Relaxed structures from a DFT study of the I2 stacking fault on (0001) in a random wurtzite Al0.833Y0.167N alloy

They can include metastable forms and reference structures, such as a clean host or a free molecule. Learned potentials proposed many of the starting structures, and made any amorphous part.

The alloy (Al60N72Y12), relaxed in r2SCAN:
144
Lattice="9.6816 -5.5897 0 0 11.1794 0 0 1.8632 15.3671" pbc="T T T"
Al 1.614 0.906 0.227
Al 4.737 0.941 0.243
Y 8.041 1.115 0.193
Y 0.06 3.593 0.159
Al 6.324 3.751 0.235
Al 0.1 9.31 0.184
Al 3.334 9.275 0.203
Al 3.303 3.777 0.331
Al 4.867 6.521 0.321
Al 8.061 6.46 0.291
Al 1.766 6.608 0.307
Al 6.369 -1.876 0.357
N 0.001 9.074 2.019
N 1.549 1.2 2.095
N 6.203 3.567 2.116
N 3.511 9.167 2.074
N 4.772 0.859 2.181
N 4.926 6.476 2.221
N 8.121 6.744 2.158
N 6.48 -1.821 2.255
N 1.652 6.551 2.297
N 9.622 -1.776 2.372
N 7.982 0.921 2.418
N 3.223 3.753 2.352
Y 1.713 10.226 2.737
Al 4.903 -0.981 2.811
Al 3.196 1.815 2.76
Al 6.332 1.814 2.845
Al 9.606 1.824 2.847
Y 8.004 4.628 2.814
Al 1.536 4.688 2.813
Al 4.875 4.685 2.826
Al 3.38 7.437 2.787
Al 6.507 7.53 2.79
Al 9.672 -3.599 2.872
Al 8.036 -0.906 2.911
N 4.876 -0.987 4.724
N 3.162 1.464 4.679
N 9.397 2.039 4.72
N 1.381 4.601 4.665
N 5.143 4.828 4.749
N 6.574 7.528 4.717
N 3.49 7.587 4.653
N 9.677 -3.742 4.79
N 8.012 -0.904 4.836
N 6.35 1.901 4.761
N 8.127 4.739 5.032
N 1.585 10.105 4.954
Y 3.258 3.639 5.122
Al 4.859 0.8 5.304
Y 1.598 6.64 5.322
Al 4.998 6.672 5.315
Al 6.463 -1.856 5.367
Al 9.595 -1.875 5.385
Al 1.506 0.79 5.4
Al 7.975 0.956 5.359
Al 6.566 3.726 5.434
Al 8.076 6.591 5.426
Al 3.299 9.329 5.408
Al 9.631 3.741 5.513
N 5.045 0.739 7.167
N 4.841 6.83 7.222
N 6.46 -1.856 7.283
N 9.65 -1.851 7.346
N 1.331 0.773 7.278
N 8.128 0.894 7.329
N 6.695 3.581 7.313
N 3.093 3.76 7.272
N 7.998 6.615 7.331
N 3.195 9.332 7.331
N 9.676 3.671 7.415
N 1.607 6.511 7.54
Al 6.499 1.753 7.847
Al 9.619 -3.705 7.925
Al 4.855 -1.021 7.884
Al 8.019 -0.947 7.886
Al 1.613 4.629 7.947
Y 4.913 4.74 7.934
Al 8.141 4.76 7.859
Al 6.443 7.559 7.928
Al 1.555 10.183 7.946
Y 3.215 1.703 7.96
Al 0.001 7.444 7.985
Al 3.212 7.504 7.972
N 6.189 1.753 9.734
N 4.702 -1.019 9.816
N 7.832 -1.029 9.823
N 8.091 5.057 9.795
N 0.073 1.952 9.855
N 1.921 4.467 9.857
N 3.221 7.385 9.884
N 0.093 7.549 9.885
N 6.387 7.51 9.883
N 1.608 10.256 9.906
N 3.238 1.75 10.173
N 4.965 4.633 10.165
Al 8.062 -2.845 10.433
Al 6.244 -0.048 10.354
Y 7.93 2.997 10.438
Y 0.094 5.45 10.519
Al 4.743 8.346 10.467
Al 1.651 8.393 10.51
Al 0.057 11.308 10.495
Al 3.2 -0.086 10.606
Al 1.707 2.72 10.587
Al 4.785 2.742 10.617
Al 3.328 5.54 10.585
Al 6.471 5.746 10.579
N 6.156 0.102 12.22
N 8.285 -2.93 12.326
N 4.582 8.255 12.369
N 1.584 8.351 12.434
N 3.182 -0.076 12.538
N 1.716 2.727 12.505
N 4.823 2.827 12.525
N 3.253 5.557 12.501
N 6.449 5.74 12.504
N 0.078 11.236 12.457
N 8.037 3.184 12.719
N 0.243 5.417 12.794
Y 6.416 -1.923 13.013
Y 8.007 0.995 12.951
Al 1.667 0.914 13.125
Al 4.742 0.969 13.066
Al 0.113 3.522 13.085
Al 3.227 3.742 13.123
Al 6.321 3.906 13.115
Al 4.779 6.525 13.096
Al 8.136 6.491 13.089
Al 3.162 9.263 13.104
Al 0.111 9.424 13.069
Al 1.751 6.54 13.159
N 9.656 -2.261 14.914
N 0.331 9.428 14.917
N 4.833 0.956 14.986
N 6.121 3.887 14.96
N 4.833 6.594 15.024
N 3.342 9.322 15.02
N 1.719 0.926 15.091
N 7.849 0.857 15.057
N 3.153 3.786 15.052
N 8.039 6.434 15.069
N 1.878 6.691 15.052
N 6.454 -1.879 15.224

The alloy (Al60N72Y12), relaxed in r2SCAN:
144
Lattice="9.6816 -5.5897 0 0 11.1794 0 1.6136 -0.9316 15.3545" pbc="T T T"
Al 3.34 -1.897 0.209
Al 1.62 0.893 0.244
Y 8.023 1.113 0.186
Y 0.073 3.577 0.163
Al 6.31 3.74 0.24
Al 0.099 9.307 0.19
Al 4.723 0.939 0.255
Al 3.305 3.767 0.342
Al 4.864 6.524 0.323
Al 8.062 6.454 0.29
Al 1.769 6.607 0.313
Al 6.368 -1.873 0.364
N 9.687 3.488 2.023
N 3.521 -2.006 2.075
N 1.559 1.192 2.121
N 6.188 3.555 2.12
N 8.122 -4.432 2.152
N 4.767 0.858 2.195
N 4.922 6.473 2.227
N 6.479 -1.819 2.262
N 1.656 6.553 2.297
N 9.622 -1.782 2.377
N 7.986 0.919 2.413
N 3.215 3.746 2.375
Y 1.715 -0.965 2.749
Al 6.505 -3.651 2.786
Al 4.906 -0.977 2.825
Al 3.204 1.814 2.8
Al 6.337 1.806 2.849
Al 9.61 1.822 2.842
Y 7.996 4.624 2.782
Al 1.527 4.695 2.819
Al 4.865 4.679 2.836
Al 3.377 7.443 2.785
Al 9.667 -3.604 2.88
Al 8.039 -0.906 2.913
N 3.477 7.616 4.646
N 6.565 -3.66 4.712
N 4.888 -0.972 4.737
N 9.409 2.048 4.712
N 1.353 4.624 4.672
N 9.658 -3.751 4.797
N 8.009 -0.902 4.841
N 3.187 1.482 4.755
N 6.37 1.893 4.754
N 5.117 4.827 4.764
N 8.106 4.72 4.982
N 1.594 10.129 4.968
Y 3.219 3.671 5.143
Al 4.916 0.805 5.341
Y 1.598 6.663 5.342
Al 4.974 6.685 5.301
Al 8.05 -4.628 5.421
Al 6.467 -1.867 5.364
Al 9.583 -1.883 5.391
Al 3.315 -1.825 5.423
Al 1.492 0.807 5.413
Al 7.994 0.963 5.367
Al 6.555 3.712 5.418
Al 9.624 3.763 5.487
N 5.159 0.744 7.226
N 4.782 6.846 7.196
N 6.477 -1.898 7.271
N 9.628 -1.879 7.344
N 3.235 -1.785 7.349
N 1.314 0.815 7.294
N 8.185 0.906 7.333
N 6.656 3.554 7.288
N 3.008 3.796 7.313
N 7.937 6.518 7.327
N 9.676 3.734 7.372
N 1.585 6.605 7.568
Y 3.268 1.691 7.84
Al 9.524 -3.755 7.917
Al 6.402 -3.673 7.898
Al 4.934 -1.018 7.929
Al 8.026 -0.955 7.855
Al 6.606 1.776 7.935
Al 8.087 4.658 7.913
Y 4.875 4.751 7.878
Al 1.569 10.223 7.912
Al 9.675 1.968 7.986
Al 1.532 4.711 7.967
Al 3.209 7.563 8.006
N 7.841 -1.038 9.746
N 9.443 -3.832 9.844
N 1.686 -0.864 9.846
N 6.312 7.363 9.826
N 4.862 -1.037 9.872
N 6.562 1.837 9.898
N 9.681 2.249 9.879
N 1.721 4.734 9.884
N 7.991 4.713 9.875
N 3.223 7.476 9.939
N 3.558 1.658 10.027
N 4.812 4.585 10.079
Al 7.867 -2.837 10.359
Al 9.672 5.521 10.426
Al 3.345 -0.124 10.547
Al 6.391 -0.04 10.472
Y 9.564 0.179 10.487
Al 8.041 2.934 10.518
Al 6.371 5.561 10.523
Al 4.822 8.336 10.532
Al 1.659 8.505 10.525
Y 1.709 2.646 10.561
Al 4.975 2.737 10.6
Al 3.252 5.603 10.562
N 7.791 -2.678 12.221
N 9.909 5.433 12.319
N 6.419 0.043 12.413
N 6.233 5.484 12.42
N 3.354 -0.116 12.471
N 4.911 2.751 12.519
N 8.032 2.918 12.458
N 3.194 5.566 12.473
N 4.809 8.342 12.481
N 1.688 8.426 12.476
N 9.649 0.378 12.76
N 1.88 2.604 12.823
Al 6.364 -1.806 13.027
Y 9.644 -1.809 12.965
Y 8.067 6.482 13.02
Al 3.286 -1.898 13.121
Al 1.751 0.692 13.072
Al 4.842 0.936 13.095
Al 7.913 1.099 13.088
Al 6.406 3.736 13.111
Al 9.731 3.673 13.068
Al 4.79 6.493 13.095
Al 1.723 6.624 13.098
Al 3.395 3.738 13.164
N 1.598 0.511 14.904
N 7.707 1.087 14.934
N 1.936 6.625 14.938
N 6.448 -1.827 14.96
N 4.759 0.979 15.037
N 6.446 3.799 15.032
N 4.954 6.54 15.01
N 9.472 -1.95 15.062
N 3.336 -1.879 15.085
N 9.638 3.627 15.057
N 3.501 3.892 15.057
N 8.068 6.508 15.226

The alloy (Al60N72Y12), relaxed in r2SCAN:
144
Lattice="9.6816 -5.5897 0 0 11.1794 0 -1.6136 -0.9316 15.3703" pbc="T T T"
Al 3.333 -1.897 0.208
Al 1.625 0.908 0.233
Al 4.731 0.931 0.249
Y 8.036 1.104 0.198
Y 0.071 3.594 0.18
Al 6.316 3.74 0.23
Al 0.103 9.307 0.173
Al 3.295 3.769 0.327
Al 4.861 6.526 0.309
Al 8.07 6.477 0.27
Al 1.759 6.606 0.302
Al 6.369 -1.886 0.352
N 0.003 9.061 2.002
N 8.123 -4.417 2.139
N 3.519 -2.005 2.079
N 1.559 1.199 2.105
N 6.195 3.56 2.113
N 4.766 0.856 2.188
N 4.929 6.479 2.211
N 6.477 -1.824 2.26
N 3.215 3.748 2.34
N 1.651 6.544 2.287
N 7.977 0.915 2.421
N -0.056 3.812 2.389
Y 1.706 -0.965 2.717
Al 6.509 -3.649 2.796
Al 4.908 -0.974 2.829
Al 3.204 1.824 2.781
Al 6.326 1.811 2.846
Y 8.006 4.633 2.765
Al 1.546 4.684 2.82
Al 4.859 4.68 2.812
Al -0.075 7.407 2.836
Al 3.379 7.436 2.773
Al 8.034 -0.909 2.915
Al -0.009 1.984 2.873
N 3.485 7.589 4.633
N 6.581 -3.655 4.738
N 3.187 1.486 4.706
N 1.392 4.599 4.671
N 5.114 4.833 4.719
N -0.282 7.626 4.699
N 4.894 -0.969 4.762
N 8.017 -0.903 4.844
N -0.001 1.828 4.786
N 6.348 1.909 4.759
N 1.594 -1.09 4.922
N 8.134 4.739 4.98
Y 3.251 3.655 5.198
Al 7.972 0.973 5.344
Y 1.589 6.646 5.325
Al 4.983 6.668 5.294
Al 8.083 -4.614 5.438
Al 3.306 -1.856 5.387
Al 6.48 -1.857 5.394
Al 1.53 0.771 5.364
Al 4.882 0.825 5.355
Al -0.081 3.695 5.364
Al 6.553 3.76 5.384
Al -0.053 9.325 5.491
N 1.374 0.718 7.215
N 6.661 3.662 7.232
N 4.802 6.823 7.187
N 3.209 -1.86 7.298
N 6.492 -1.854 7.337
N 5.085 0.804 7.263
N 8.112 0.935 7.298
N -0.037 3.68 7.304
N 8.01 -4.616 7.38
N 3.039 3.798 7.377
N 0.002 9.233 7.396
N 1.558 6.523 7.539
Al 8.097 -0.905 7.849
Al 6.408 -3.661 7.906
Al 1.574 -1.037 7.908
Al 4.855 -1.014 7.875
Al 0.001 1.806 7.863
Al 6.562 1.909 7.851
Al 8.141 4.67 7.901
Y 3.183 1.714 7.991
Al 1.502 4.655 8
Y 4.891 4.769 7.982
Al -0.037 7.436 8.027
Al 3.168 7.498 7.955
N 6.233 -3.833 9.835
N 4.633 -1.047 9.772
N 8.204 -0.822 9.764
N 0.352 1.707 9.772
N 6.444 2.271 9.793
N 8.133 4.757 9.848
N 1.643 -1.017 9.873
N 1.561 4.585 9.923
N 3.103 7.373 9.868
N -0.051 7.486 9.954
N 3.362 1.827 10.201
N 4.77 4.761 10.221
Al 4.651 -2.852 10.39
Y 6.37 0.193 10.438
Y 8.201 -2.908 10.463
Al 0.127 -0.064 10.473
Al 8.097 2.944 10.515
Al 0.022 5.617 10.512
Al 6.486 5.557 10.534
Al 1.575 8.344 10.532
Al 3.183 -0.082 10.582
Al 1.727 2.755 10.592
Al 3.073 5.559 10.552
Al 4.844 2.936 10.667
N 4.551 -2.726 12.251
N 0.13 -0.072 12.419
N 2.895 5.453 12.434
N 6.718 5.454 12.394
N -0.065 5.562 12.431
N 3.195 -0.005 12.493
N 1.638 2.749 12.503
N 8.126 2.851 12.473
N 1.56 8.345 12.483
N 4.831 2.921 12.577
N 8.328 -2.964 12.745
N 6.416 0.362 12.713
Y 6.401 -1.832 12.965
Y 4.786 6.406 12.984
Al 8.224 -4.851 13.073
Al 3.13 -1.846 13.068
Al 1.618 0.932 13.102
Al 8.158 1.036 13.075
Al 4.699 1.078 13.118
Al 0.138 3.749 13.149
Al 3.144 3.72 13.127
Al 6.523 3.695 13.129
Al 1.509 6.496 13.107
Al 0.047 9.312 13.099
N 8.071 -5.043 14.909
N -1.294 6.628 14.918
N 3.22 -1.844 14.987
N 1.541 0.981 15.038
N 4.501 1.073 14.963
N 3.21 3.793 15.044
N 0.262 3.896 15.042
N 1.711 6.544 15.024
N 0.107 -1.864 15.077
N 6.246 -1.95 15.073
N 6.427 3.645 15.095
N 4.838 6.503 15.2

The alloy (Al60N72Y12), relaxed in r2SCAN:
144
Lattice="9.6816 -5.5897 0 0 11.1794 0 1.6136 0.9316 15.3676" pbc="T T T"
Al 3.336 -1.887 0.234
Al 1.606 0.913 0.233
Al 6.31 3.714 0.238
Al 0.085 9.278 0.18
Al 6.402 -1.863 0.33
Al 4.753 0.942 0.254
Y 8.048 1.075 0.276
Y 0.06 3.601 0.257
Al 3.283 3.783 0.331
Al 4.865 6.523 0.314
Al 8.076 6.479 0.264
Al 1.757 6.611 0.283
N 9.677 3.443 2.015
N 8.141 -4.415 2.142
N 1.541 1.2 2.106
N 6.182 3.539 2.116
N 3.512 9.175 2.096
N 4.78 0.858 2.188
N 4.93 6.476 2.21
N 6.501 -1.813 2.254
N 1.655 6.543 2.311
N 9.628 -1.778 2.443
N 3.209 3.757 2.352
N 7.988 0.901 2.475
Y 7.995 4.629 2.737
Y 1.697 10.216 2.728
Al 4.917 -0.979 2.812
Al 3.198 1.82 2.756
Al 4.861 4.681 2.814
Al 3.393 7.44 2.789
Al 6.52 7.533 2.777
Al 9.674 -3.61 2.914
Al 6.33 1.802 2.866
Al 9.611 1.809 2.883
Al 1.548 4.686 2.86
Al 8.04 -0.917 2.979
N 4.906 -0.981 4.725
N 3.175 1.47 4.663
N 1.397 4.588 4.721
N 5.134 4.834 4.716
N 6.599 7.519 4.716
N 3.523 7.599 4.652
N 9.68 -3.764 4.836
N 6.359 1.891 4.766
N 9.413 2.014 4.756
N 8.035 -0.91 4.921
N 8.143 4.708 4.946
N 1.606 10.089 4.942
Y 3.28 3.632 5.167
Al 4.861 0.806 5.299
Y 1.64 6.654 5.317
Al 5.019 6.667 5.311
Al 6.468 -1.874 5.391
Al 1.543 0.774 5.392
Al 7.979 0.97 5.407
Al 6.563 3.738 5.371
Al 8.071 6.527 5.428
Al 3.331 9.343 5.406
Al 9.624 -1.907 5.455
Al 9.641 3.737 5.497
N 5.032 0.785 7.154
N 6.649 3.593 7.212
N 4.879 6.831 7.211
N 6.461 -1.875 7.306
N 1.396 0.747 7.253
N 3.081 3.797 7.32
N 3.254 9.387 7.33
N 8.116 0.937 7.44
N 9.706 3.663 7.397
N 7.966 6.46 7.35
N 9.676 -1.912 7.469
N 1.693 6.609 7.521
Al 6.417 1.85 7.816
Al 9.593 -3.93 7.901
Al 8.013 -0.957 7.873
Al 4.895 -0.938 7.904
Al 8.107 4.555 7.922
Al 1.586 10.174 7.941
Y 3.206 1.753 8.02
Al 9.769 1.881 8.013
Al 1.657 4.764 7.975
Y 4.915 4.761 7.968
Al 6.477 7.522 7.959
Al 3.318 7.588 7.967
N 7.836 -1.027 9.748
N 5.959 2.081 9.691
N 9.624 -4.177 9.782
N 4.764 -0.798 9.83
N 9.918 1.932 9.902
N 7.998 4.453 9.863
N 1.853 4.853 9.858
N 6.485 7.442 9.911
N 3.412 7.588 9.869
N 1.642 10.197 9.886
Y 9.746 -2.02 10.192
N 3.006 1.942 10.227
N 4.806 4.789 10.177
Y 7.879 1.081 10.264
Al 6.309 -1.816 10.446
Al 1.851 6.652 10.419
Al 9.73 3.697 10.52
Al 8.024 6.29 10.452
Al 3.264 9.387 10.481
Al 1.531 0.781 10.596
Al 4.655 1.021 10.603
Al 6.31 3.76 10.56
Al 4.895 6.621 10.6
Al 3.225 3.837 10.678
N 6.227 -1.662 12.344
N 9.866 -2.069 12.381
N 8.07 6.157 12.372
N 1.96 6.681 12.351
N 3.27 9.408 12.408
N 1.564 0.756 12.505
N 4.723 1.021 12.524
N 7.775 1.087 12.46
N 9.691 3.604 12.488
N 6.339 3.73 12.464
N 4.968 6.639 12.503
N 3.214 3.804 12.603
Y 9.721 0.071 12.849
Y 7.968 -2.899 13.013
Al 1.67 2.626 13.025
Al 1.762 8.433 12.998
Al 3.216 -0.003 13.112
Al 6.316 0.1 13.073
Al 4.781 2.85 13.142
Al 7.918 2.85 13.052
Al 9.663 5.431 13.11
Al 6.427 5.531 13.077
Al 3.391 5.703 13.103
Al 4.81 8.476 13.069
N 1.607 2.452 14.888
N 7.786 2.914 14.929
N 1.899 8.464 14.878
N 9.516 -0.071 15.018
N 6.442 0.029 15.003
N 6.442 5.643 15.019
N 3.46 5.756 15.032
N 4.949 8.424 15.008
N 3.312 -0.013 15.096
N 4.782 2.852 15.077
N 9.631 5.494 15.099
N 8.069 -2.808 15.228

The alloy (Al60N72Y12), relaxed in r2SCAN:
144
Lattice="9.6816 -5.5897 0 0 11.1794 0 -1.6136 0.9316 15.3797" pbc="T T T"
Al 3.336 -1.885 0.206
Al 1.595 0.906 0.224
Y 8.056 1.039 0.244
Y 0.089 3.597 0.212
Al 6.323 3.698 0.228
Al 0.089 9.288 0.201
Al 6.386 -1.876 0.347
Al 4.756 0.934 0.266
Al 4.861 6.515 0.315
Al 8.057 6.464 0.281
Al 1.773 6.622 0.292
Al 3.305 3.777 0.354
N 0.011 9.058 2.036
N 8.129 -4.427 2.149
N 3.521 -2.004 2.071
N 1.539 1.2 2.1
N 6.186 3.533 2.108
N 4.782 0.852 2.199
N 4.924 6.473 2.215
N 6.495 -1.812 2.261
N 1.662 6.555 2.304
N 7.994 0.907 2.446
N -0.058 3.814 2.397
N 3.217 3.752 2.368
Y 1.716 -0.958 2.739
Al 6.514 -3.649 2.781
Al 4.914 -0.98 2.823
Al 3.2 1.816 2.763
Y 7.994 4.624 2.753
Al 1.541 4.694 2.83
Al 4.871 4.678 2.817
Al 3.39 7.446 2.784
Al 6.337 1.798 2.864
Al -0.016 1.983 2.89
Al -0.064 7.407 2.871
Al 8.043 -0.913 2.961
N 3.513 7.614 4.644
N 6.59 -3.658 4.717
N 4.898 -0.976 4.739
N 3.175 1.476 4.692
N 1.375 4.601 4.681
N 5.138 4.832 4.726
N -0.266 7.611 4.746
N -0.014 1.835 4.801
N 6.366 1.887 4.768
N 8.027 -0.904 4.899
N 8.133 4.711 4.957
N 1.608 10.101 4.952
Y 3.257 3.657 5.134
Al 4.876 0.808 5.324
Y 1.638 6.651 5.315
Al 5.004 6.675 5.301
Al 8.072 -4.644 5.424
Al 6.466 -1.871 5.389
Al 3.327 -1.833 5.427
Al 1.512 0.789 5.381
Al 7.989 0.971 5.407
Al -0.066 3.689 5.427
Al 6.565 3.727 5.39
Al -0.044 9.335 5.489
N 1.332 0.779 7.235
N 5.059 0.778 7.198
N 6.655 3.574 7.24
N 4.841 6.838 7.195
N 6.466 -1.885 7.305
N 3.046 3.835 7.288
N 7.969 6.479 7.341
N 3.248 -1.786 7.363
N 8.153 0.936 7.426
N -0.014 3.689 7.405
N 0.015 9.281 7.38
N 1.688 6.603 7.517
Al 6.454 -3.687 7.911
Al 4.913 -0.957 7.935
Al 8.04 -0.963 7.851
Al -0.114 1.75 7.928
Y 3.166 1.765 7.899
Al 6.472 1.821 7.87
Al 8.104 4.587 7.923
Y 4.904 4.756 7.917
Al 1.567 10.216 7.916
Al 1.595 4.749 7.983
Al 0.107 7.507 7.98
Al 3.29 7.576 8.001
N 7.864 -1.035 9.704
N 1.635 -0.875 9.837
N -0.09 1.548 9.822
N 6.126 1.981 9.776
N 6.421 7.327 9.831
N 0.297 7.634 9.846
N 4.814 -0.887 9.891
N 8.011 4.52 9.875
N 1.777 4.835 9.872
N 3.378 7.541 9.948
N 3.033 1.929 10.078
N 4.815 4.641 10.119
Y 8.091 1.052 10.312
Al 6.411 -1.986 10.357
Al 3.197 -1.771 10.462
Al 4.655 1.006 10.494
Y -0.004 3.652 10.494
Al 7.997 6.357 10.468
Al 1.774 6.635 10.486
Al 0.07 9.392 10.473
Al 1.526 0.887 10.565
Al 6.376 3.699 10.569
Al 3.192 3.781 10.593
Al 4.864 6.465 10.573
N 6.656 -2.093 12.217
N 3.016 -1.648 12.358
N 4.567 1.084 12.375
N 8.043 6.368 12.42
N 1.736 6.606 12.443
N 0.035 9.395 12.406
N 1.473 1.024 12.512
N 6.469 3.596 12.523
N 3.089 3.77 12.501
N 4.866 6.244 12.477
N 8.357 1.051 12.552
N -0.034 3.784 12.758
Y 6.444 0.009 12.868
Al 8.092 -2.974 13.029
Al 4.68 2.846 13.04
Al 1.593 8.46 13.039
Al 3.086 0.119 13.054
Al 8.215 2.846 13.064
Al 6.46 5.451 13.118
Al 3.209 5.56 13.105
Y 4.769 8.346 13.056
Al -0.017 11.177 13.094
Al 1.56 2.845 13.195
Al 0.176 5.691 13.164
N 8.021 -3.157 14.887
N 4.563 2.889 14.925
N -1.318 8.481 14.933
N 6.273 -0.127 15.015
N 3.221 0.038 14.99
N 3.226 5.638 15.043
N 1.731 8.422 14.989
N 0.078 -0.009 15.085
N 1.563 2.838 15.122
N 6.419 5.483 15.108
N 0.276 5.768 15.085
N 4.835 8.366 15.263

The alloy (Al60N72Y12), relaxed in r2SCAN:
144
Lattice="9.6816 -5.5897 0 0 11.1794 0 0 -1.8632 15.3671" pbc="T T T"
Al 3.331 -1.884 0.221
Al 1.583 0.929 0.206
Y 8.049 1.075 0.196
Y 0.036 3.622 0.24
Al 0.122 9.281 0.222
Al 8.065 -4.689 0.278
Al 6.373 -1.869 0.314
Al 4.717 0.938 0.271
Al 6.319 3.702 0.252
Al 3.298 3.764 0.341
Al 4.876 6.517 0.318
Al 1.791 6.585 0.324
N 8.135 -4.4 2.148
N 3.516 -2.001 2.084
N 1.531 1.227 2.084
N 6.194 3.547 2.123
N 0.032 9.074 2.054
N 6.495 -1.808 2.24
N 4.761 0.861 2.197
N 4.939 6.48 2.215
N 1.674 6.54 2.329
N 9.625 -1.763 2.424
N 7.991 0.914 2.413
N 3.223 3.757 2.36
Y 1.727 -0.927 2.74
Al 6.517 -3.636 2.789
Al 4.915 -0.976 2.811
Al 3.19 1.831 2.763
Al 6.334 1.804 2.846
Y 8.006 4.641 2.751
Al 4.873 4.687 2.821
Al 3.399 7.447 2.79
Al 9.667 -3.592 2.906
Al 9.614 1.819 2.855
Al 1.552 4.684 2.852
Al 8.036 -0.901 2.951
N 6.591 -3.651 4.729
N 4.9 -0.977 4.725
N 3.163 1.475 4.672
N 6.358 1.892 4.749
N 9.4 2.02 4.729
N 1.397 4.587 4.711
N 5.139 4.843 4.722
N 3.521 7.609 4.653
N 9.67 -3.75 4.83
N 1.6 -1.078 4.944
N 8.028 -0.904 4.887
N 8.134 4.719 4.969
Y 3.284 3.645 5.159
Al 4.864 0.811 5.297
Y 1.626 6.661 5.29
Al 5.009 6.675 5.32
Al 8.067 -4.637 5.439
Al 6.468 -1.86 5.391
Al 9.615 -1.887 5.442
Al 3.321 -1.83 5.407
Al 1.524 0.785 5.393
Al 7.977 0.967 5.392
Al 6.558 3.732 5.381
Al 9.638 3.736 5.485
N 1.366 0.764 7.25
N 5.04 0.783 7.156
N 6.641 3.577 7.228
N 4.854 6.837 7.226
N 6.462 -1.862 7.312
N 3.23 -1.786 7.328
N 3.108 3.81 7.312
N 7.968 -4.689 7.369
N 8.125 0.916 7.384
N 0.02 9.247 7.383
N 0 3.713 7.456
N 1.666 6.608 7.493
Al 6.466 1.805 7.839
Al 9.598 -3.848 7.902
Al 1.562 -0.987 7.937
Al 4.875 -0.944 7.892
Al 8.018 -0.942 7.897
Al 8.112 4.563 7.889
Al 1.674 4.773 7.949
Al 6.456 -3.643 7.951
Y 3.199 1.751 7.97
Y 4.932 4.77 7.993
Al 0.045 7.453 7.991
Al 3.265 7.59 7.965
N 6.076 1.973 9.7
N 9.656 -4.029 9.78
N 7.841 -1.027 9.786
N 4.716 -0.835 9.813
N 8.031 4.492 9.819
N 1.95 4.86 9.831
N 6.438 -3.727 9.901
N 1.601 -0.924 9.898
N 0.182 7.509 9.865
N 3.311 7.591 9.876
N 3.072 1.947 10.174
N 4.944 4.771 10.247
Al 8.055 -4.833 10.349
Y 0.137 3.698 10.291
Al 6.261 -1.822 10.408
Al 3.19 -1.787 10.504
Al 4.68 0.974 10.545
Y 7.946 1.017 10.533
Al 6.425 3.647 10.505
Al 1.76 6.634 10.464
Al 0.026 9.287 10.48
Al 1.544 0.873 10.598
Al 3.32 3.82 10.647
Al 4.811 6.657 10.577
N 8.208 -4.912 12.223
N 6.132 -1.698 12.304
N 4.727 0.931 12.449
N 6.536 3.272 12.387
N 9.666 3.568 12.426
N 1.666 6.58 12.416
N 4.635 6.75 12.446
N 3.108 -1.766 12.458
N 1.561 0.94 12.538
N 0.29 3.813 12.542
N 3.35 3.801 12.544
Y 8.012 -2.787 12.813
N 8.094 0.724 12.79
Al 0.008 -0.173 12.986
Y 6.346 5.426 12.982
Al 4.691 -2.663 13.06
Al 3.15 0.035 13.106
Al 6.275 0.014 13.087
Al 4.838 2.704 13.093
Al 1.775 2.85 13.138
Al 0.184 5.594 13.11
Al 3.21 5.666 13.099
Al 1.619 8.381 13.067
Al 8.111 2.618 13.196
N 9.638 -5.911 14.852
N 7.857 -2.884 14.971
N 4.815 -2.741 14.989
N 3.15 0.056 15.049
N 6.123 0.099 14.954
N 4.848 2.839 15.026
N 3.349 5.617 15.027
N 0.348 5.669 14.975
N 1.699 -2.791 15.067
N 1.866 2.927 15.063
N 8.046 2.707 15.151
N 6.453 5.571 15.203
